Relaxed crystal structures

Y2Cr2S5 (R-3m), relaxed in r2SCAN+rVV10:
{"group": "R-3m", "cell": {"a": 4.071, "c": 40.275}, "sites": [["Y", "6c", 0, 0, 0.374], ["Cr", "6c", 0, 0, 0.198], ["S", "3a", 0, 0, 0], ["S", "6c", 0, 0, 0.1384], ["S", "6c", 0, 0, 0.2598]]}

Y2Cr2S5 (P21/m), relaxed in r2SCAN+rVV10:
{"group": "P2_1/m", "cell": {"a": 3.792, "b": 15.759, "c": 6.26, "beta": 104.2}, "sites": [["Y", "2a", 0, 0, 0], ["Y", "2e", 0.4332, 0.25, 0.9685], ["Cr", "4f", 0.299, 0.6084, 0.5431], ["S", "2e", 0.7916, 0.25, 0.6401], ["S", "4f", 0.0268, 0.1504, 0.1855], ["S", "4f", 0.3712, 0.0453, 0.7059]]}

Y2Cr2S5 (Pna21), relaxed in r2SCAN+rVV10:
{"group": "Pna2_1", "cell": {"a": 12.176, "b": 3.807, "c": 15.455}, "sites": [["Y", "4a", 0.2191, 0.0241, 0], ["Y", "4a", 0.0263, 0.0292, 0.3271], ["Cr", "4a", 0.9933, 0.5232, 0.0992], ["Cr", "4a", 0.2683, 0.5153, 0.2008], ["S", "4a", 0.1851, 0.5312, 0.3423], ["S", "4a", 0.357, 0.5233, 0.0564], ["S", "4a", 0.125, 0.0874, 0.1573], ["S", "4a", 0.4064, 0.9643, 0.2378], ["S", "4a", 0.4301, 0.0166, 0.4518]]}

Y2Cr2S5 (P2/c), relaxed in r2SCAN+rVV10:
{"group": "P2/c", "cell": {"a": 16.39, "b": 3.744, "c": 12.172, "beta": 108.02}, "sites": [["Y", "4g", 0.2717, 0.2609, 0.5309], ["Y", "4g", 0.4367, 0.2512, 0.355], ["Cr", "4g", 0.0431, 0.7525, 0.4085], ["Cr", "4g", 0.1416, 0.7557, 0.7216], ["S", "2e", 0, 0.2149, 0.25], ["S", "2f", 0.5, 0.7507, 0.25], ["S", "4g", 0.0985, 0.2902, 0.5645], ["S", "4g", 0.1798, 0.2362, 0.8746], ["S", "4g", 0.2833, 0.2393, 0.1964], ["S", "4g", 0.3945, 0.2477, 0.989]]}

Y2Cr2S5 (P2/c), relaxed in r2SCAN+rVV10:
{"group": "P2/c", "cell": {"a": 9.522, "b": 3.903, "c": 12.088, "beta": 121.99}, "sites": [["Y", "4g", 0.3033, 0.2744, 0.4718], ["Cr", "4g", 0.0953, 0.7702, 0.1528], ["S", "2e", 0, 0.3426, 0.25], ["S", "4g", 0.1755, 0.2198, 0.0511], ["S", "4g", 0.3714, 0.227, 0.8491]]}

Y2Cr2S5 (Pbam), relaxed in r2SCAN+rVV10:
{"group": "Pbam", "cell": {"a": 12.007, "b": 16.066, "c": 3.703}, "sites": [["Y", "4h", 0.227, 0.1057, 0.5], ["Y", "4g", 0.2502, 0.372, 0], ["Cr", "2a", 0, 0, 0], ["Cr", "2d", 0, 0.5, 0.5], ["Cr", "4g", 0.9732, 0.281, 0], ["S", "4h", 0.8705, 0.0431, 0.5], ["S", "4g", 0.3615, 0.0293, 0], ["S", "4h", 0.5722, 0.1439, 0.5], ["S", "4g", 0.0771, 0.1436, 0], ["S", "4h", 0.3378, 0.2527, 0.5]]}

Y2Cr2S5 (P21/c), relaxed in r2SCAN+rVV10:
{"group": "P2_1/c", "cell": {"a": 6.417, "b": 15.45, "c": 7.457, "beta": 106.65}, "sites": [["Y", "4e", 0.5456, 0.1022, 0.3733], ["Y", "4e", 0.0551, 0.2542, 0.0111], ["Cr", "4e", -0.0047, 0.0004, 0.7531], ["Cr", "4e", 0.5478, 0.0974, 0.8824], ["S", "4e", 0.3722, 0.2394, 0.8396], ["S", "4e", 0.7223, 0.953, 0.9541], ["S", "4e", 0.7463, 0.9452, 0.4496], ["S", "4e", 0.8298, 0.1424, 0.7152], ["S", "4e", 0.8501, 0.1443, 0.2034]]}

Y2Cr2S5 (Pbca), relaxed in r2SCAN+rVV10:
{"group": "Pbca", "cell": {"a": 7.477, "b": 12.353, "c": 15.426}, "sites": [["Y", "8c", 0.1278, 0.0206, 0.1035], ["Y", "8c", 0.8855, 0.7774, 0.2458], ["Cr", "8c", 0.6307, 0.7536, 0.0008], ["Cr", "8c", 0.6181, 0.0292, 0.0988], ["S", "8c", 0.6335, 0.9355, 0.2382], ["S", "8c", 0.8889, 0.8697, 0.0518], ["S", "8c", 0.3971, 0.8959, 0.0491], ["S", "8c", 0.3608, 0.1761, 0.1457], ["S", "8c", 0.8597, 0.1651, 0.1409]]}

Y2Cr2S5 (Pnma), relaxed in r2SCAN+rVV10:
{"group": "Pnma", "cell": {"a": 15.549, "b": 3.743, "c": 12.147}, "sites": [["Y", "4c", 0.1069, 0.25, 0.0275], ["Y", "4c", 0.2648, 0.25, 0.2743], ["Cr", "4c", 0.4043, 0.25, 0.0204], ["Cr", "4c", 0.4959, 0.25, 0.768], ["S", "4c", 0.0465, 0.25, 0.3954], ["S", "4c", 0.1387, 0.25, 0.6584], ["S", "4c", 0.2591, 0.25, 0.9348], ["S", "4c", 0.3525, 0.25, 0.6798], ["S", "4c", 0.4445, 0.25, 0.3797]]}

Y2Cr2S5 (P-1), relaxed in r2SCAN+rVV10:
{"group": "P-1", "cell": {"a": 7.441, "b": 6.607, "c": 15.561, "alpha": 89.68, "beta": 83.49, "gamma": 108.97}, "sites": [["Y", "2i", 0.6546, 0.809, 0.1461], ["Y", "2i", 0.2432, 0.3007, 0.3005], ["Y", "2i", 0.7419, 0.2954, 0.2956], ["Y", "2i", 0.0822, 0.7744, 0.4434], ["Cr", "2i", 0.0405, 0.2962, 0.0495], ["Cr", "2i", 0.5572, 0.2839, 0.0478], ["Cr", "2i", 0.1525, 0.8209, 0.1527], ["Cr", "2i", 0.582, 0.7566, 0.4492], ["S", "2i", 0.2509, 0.9485, 1.0018], ["S", "2i", 0.3556, 0.5077, 0.0909], ["S", "2i", 0.8707, 0.5619, 0.1015], ["S", "2i", 0.9711, 0.1094, 0.1892], ["S", "2i", 0.4581, 0.0943, 0.1904], ["S", "2i", 0.083, 0.6128, 0.2881], ["S", "2i", 0.5815, 0.6146, 0.3046], ["S", "2i", 0.4164, 0.0941, 0.4076], ["S", "2i", 0.8975, 0.0523, 0.3988], ["S", "2i", 0.257, 0.5063, 0.4921]]}

Y2Cr2S5 (P21), relaxed in r2SCAN+rVV10:
{"group": "P2_1", "cell": {"a": 3.777, "b": 15.467, "c": 6.362, "beta": 107.34}, "sites": [["Y", "2a", 0.0272, 0, 0.0492], ["Y", "2a", 0.2115, 0.3292, 0.4413], ["Cr", "2a", 0.2242, 0.6288, 0.4642], ["Cr", "2a", 0.4908, 0.7282, 0.0083], ["S", "2a", 0.1511, 0.7728, 0.2816], ["S", "2a", 0.1755, 0.1717, 0.252], ["S", "2a", 0.3089, 0.4872, 0.6305], ["S", "2a", 0.3967, 0.0912, 0.8102], ["S", "2a", 0.4331, 0.8771, 0.8594]]}

Y2Cr2S5 (Pca21), relaxed in r2SCAN+rVV10:
{"group": "Pca2_1", "cell": {"a": 7.496, "b": 15.497, "c": 12.272}, "sites": [["Y", "4a", 0.6237, 0.8514, 0.273], ["Y", "4a", 0.1441, 0.646, 0.7296], ["Y", "4a", 0.3681, 0.9968, 0.0276], ["Y", "4a", 0.3788, 0.493, 0.9727], ["Cr", "4a", 0.1313, 0.752, -0.0013], ["Cr", "4a", 0.6292, 0.7472, 0.0002], ["Cr", "4a", 0.115, 0.85, 0.274], ["Cr", "4a", 0.6407, 0.6536, 0.7254], ["S", "4a", 0.1164, 0.9915, 0.1868], ["S", "4a", 0.6289, 0.5125, 0.8137], ["S", "4a", 0.3489, 0.8075, 0.1376], ["S", "4a", 0.8619, 0.7937, 0.1306], ["S", "4a", 0.4081, 0.7047, 0.858], ["S", "4a", 0.8948, 0.6946, 0.8732], ["S", "4a", 0.8829, 0.8913, 0.4204], ["S", "4a", 0.3781, 0.8954, 0.422], ["S", "4a", 0.8739, 0.6069, 0.5859], ["S", "4a", 0.367, 0.6059, 0.5703]]}

Y2Cr2S5 (Pca21), relaxed in r2SCAN+rVV10:
{"group": "Pca2_1", "cell": {"a": 12.187, "b": 3.8, "c": 15.441}, "sites": [["Y", "4a", 0.4688, 0.7788, 0], ["Y", "4a", 0.2757, 0.7861, 0.328], ["Cr", "4a", 0.243, 0.2739, 0.0995], ["Cr", "4a", 0.5183, 0.2617, 0.2013], ["S", "4a", 0.435, 0.2817, 0.3428], ["S", "4a", 0.6064, 0.2743, 0.0568], ["S", "4a", 0.3745, 0.8361, 0.1574], ["S", "4a", 0.6563, 0.7116, 0.2381], ["S", "4a", 0.8192, 0.7222, 0.9517]]}

Y2Cr2S5 (P21/c), relaxed in r2SCAN+rVV10:
{"group": "P2_1/c", "cell": {"a": 6.376, "b": 15.525, "c": 7.482, "beta": 104.45}, "sites": [["Y", "4e", 0.5485, 0.1008, 0.6522], ["Y", "4e", 0.0649, 0.2418, 0.2715], ["Cr", "2a", 0, 0, 0], ["Cr", "2c", 0, 0, 0.5], ["Cr", "4e", 0.5694, 0.1041, 0.1503], ["S", "4e", 0.3807, 0.2406, 0.0878], ["S", "4e", 0.2922, 0.0628, 0.3126], ["S", "4e", 0.2469, 0.0366, 0.8062], ["S", "4e", 0.8413, 0.1426, 0.9707], ["S", "4e", 0.8604, 0.1456, 0.482]]}

Y2Cr2S5 (P21/c), relaxed in r2SCAN+rVV10:
{"group": "P2_1/c", "cell": {"a": 6.41, "b": 15.428, "c": 15.056, "beta": 107.05}, "sites": [["Y", "4e", 0.5549, 0.0975, 0.1809], ["Y", "4e", 0.5418, 0.099, 0.4357], ["Y", "4e", 0.0507, 0.2316, 0.7573], ["Y", "4e", 0.0561, 0.2557, 0.0073], ["Cr", "4e", 0.0046, -0.001, 0.1252], ["Cr", "4e", -0.0049, 0, 0.3757], ["Cr", "4e", 0.5426, 0.1044, 0.6985], ["Cr", "4e", 0.5527, 0.1008, 0.9433], ["S", "4e", 0.3719, 0.2443, 0.6721], ["S", "4e", 0.3722, 0.2411, 0.921], ["S", "4e", 0.2547, 0.0596, 0.7718], ["S", "4e", 0.2795, 0.0445, 0.0191], ["S", "4e", 0.2799, 0.0386, 0.2731], ["S", "4e", 0.2495, 0.0581, 0.523], ["S", "4e", 0.8306, 0.1409, 0.865], ["S", "4e", 0.87, 0.1471, 0.1103], ["S", "4e", 0.8426, 0.1464, 0.3489], ["S", "4e", 0.817, 0.1397, 0.6042]]}
